Relaxed surfaces of ZnIr3 (P63/mmc)

Miller indices refer to the conventional cell with roughly a = 5.5 Å, c = 4.4 Å. A slab's termination, or an adsorbate's site, needn't be the most stable one. Unless it was free, the lattice is the bulk crystal's, which may come from another functional.

A (10-10) slab (18 Ir and 6 Zn atoms), relaxed in r2SCAN:
24
Lattice="4.3849 0 0 0 5.4481 0 0 0 26.9395" pbc="T T F"
Zn 1.096 2.724 7.131
Ir 1.096 0 7.446
Ir 3.289 1.439 7.902
Ir 3.289 4.009 7.902
Ir 1.096 1.418 9.591
Ir 1.096 4.03 9.591
Ir 3.289 0 10.271
Zn 3.289 2.724 10.336
Zn 1.096 0 11.89
Ir 1.096 2.724 11.938
Ir 3.289 1.326 12.629
Ir 3.289 4.122 12.629
Ir 1.096 1.326 14.31
Ir 1.096 4.122 14.31
Zn 3.289 0 15.049
Ir 3.289 2.724 15.001
Zn 1.096 2.724 16.603
Ir 1.096 0 16.668
Ir 3.289 1.418 17.349
Ir 3.289 4.03 17.349
Ir 1.096 1.439 19.038
Ir 1.096 4.009 19.038
Ir 3.289 0 19.494
Zn 3.289 2.724 19.809

A (0001) slab (18 Ir and 6 Zn atoms), relaxed in r2SCAN:
24
Lattice="5.4481 0 0 -2.724 4.7182 0 0 0 25.2823" pbc="T T F"
Zn 0 3.145 6.993
Ir 1.366 0.789 7.245
Ir 4.082 0.789 7.245
Ir 2.724 3.141 7.245
Ir 0 1.632 9.338
Ir -1.311 3.902 9.338
Ir 1.311 3.902 9.338
Zn 2.724 1.573 9.376
Ir 1.354 0.782 11.503
Ir 4.094 0.782 11.503
Ir 2.724 3.154 11.503
Zn 0 3.145 11.627
Zn 2.724 1.573 13.656
Ir 0 1.564 13.779
Ir -1.37 3.936 13.779
Ir 1.37 3.936 13.779
Ir 1.414 0.816 15.944
Ir 4.035 0.816 15.944
Zn 0 3.145 15.906
Ir 2.724 3.086 15.944
Ir 0 1.577 18.037
Ir -1.358 3.93 18.037
Ir 1.358 3.93 18.037
Zn 2.724 1.573 18.29

A (11-20) slab (24 Ir and 8 Zn atoms), relaxed in r2SCAN:
32
Lattice="4.3849 0 0 0 9.4364 0 0 0 25.2488" pbc="T T F"
Ir 3.289 4.119 7.518
Ir 1.096 5.318 7.518
Zn 3.289 1.598 8.428
Zn 1.096 7.838 8.428
Ir 1.096 2.985 8.718
Ir 3.289 6.451 8.718
Ir 1.096 0.684 9.696
Ir 3.289 8.753 9.696
Ir 3.289 3.991 10.074
Ir 1.096 5.446 10.074
Ir 3.289 1.653 11.216
Ir 1.096 7.783 11.216
Zn 1.096 3.16 11.387
Zn 3.289 6.276 11.387
Ir 1.096 0.806 12.476
Ir 3.289 8.63 12.476
Ir 3.289 3.912 12.773
Ir 1.096 5.525 12.773
Zn 3.289 1.558 13.862
Zn 1.096 7.878 13.862
Ir 1.096 3.065 14.033
Ir 3.289 6.372 14.033
Ir 1.096 0.728 15.175
Ir 3.289 8.709 15.175
Ir 3.289 4.034 15.553
Ir 1.096 5.402 15.553
Ir 3.289 1.733 16.531
Ir 1.096 7.703 16.531
Zn 1.096 3.12 16.821
Zn 3.289 6.316 16.821
Ir 1.096 0.6 17.731
Ir 3.289 8.837 17.731

A (21-30) slab (36 Ir and 12 Zn atoms), relaxed in r2SCAN:
48
Lattice="4.3849 0 0 0 14.4143 0 0 0 26.2443" pbc="T T F"
Ir 1.096 0.557 7.609
Ir 3.289 13.819 7.831
Zn 1.096 3.227 8.012
Ir 3.289 1.931 8.643
Ir 3.289 4.399 9
Zn 3.289 11.42 9.119
Ir 1.096 5.639 9.211
Ir 1.096 12.841 9.174
Zn 1.096 8.243 9.689
Ir 1.096 1.076 10.09
Ir 3.289 6.868 10.221
Ir 3.289 14.046 10.346
Ir 1.096 10.721 10.513
Ir 1.096 3.56 10.759
Ir 3.289 9.342 10.755
Zn 3.289 2.112 11.246
Ir 1.096 6.209 11.722
Ir 3.289 11.914 11.833
Zn 1.096 13.454 11.777
Ir 3.289 4.634 11.873
Ir 1.096 8.687 12.464
Ir 1.096 1.62 12.73
Zn 3.289 7.191 12.856
Ir 3.289 0.002 13.01
Ir 1.096 11.323 13.234
Zn 1.096 4.134 13.388
Ir 3.289 9.705 13.514
Ir 3.289 2.638 13.78
Ir 1.096 6.691 14.371
Ir 1.096 13.825 14.411
Ir 3.289 5.116 14.522
Zn 3.289 12.286 14.467
Zn 1.096 9.214 14.999
Ir 1.096 1.984 15.489
Ir 3.289 7.766 15.485
Ir 3.289 0.605 15.731
Ir 1.096 11.694 15.898
Ir 1.096 4.458 16.024
Ir 3.289 10.25 16.155
Zn 3.289 3.083 16.556
Ir 3.289 5.686 17.034
Ir 3.289 12.899 17.07
Zn 1.096 14.319 17.125
Ir 1.096 6.927 17.244
Ir 1.096 9.395 17.601
Zn 3.289 8.099 18.232
Ir 1.096 11.921 18.413
Ir 3.289 10.769 18.635
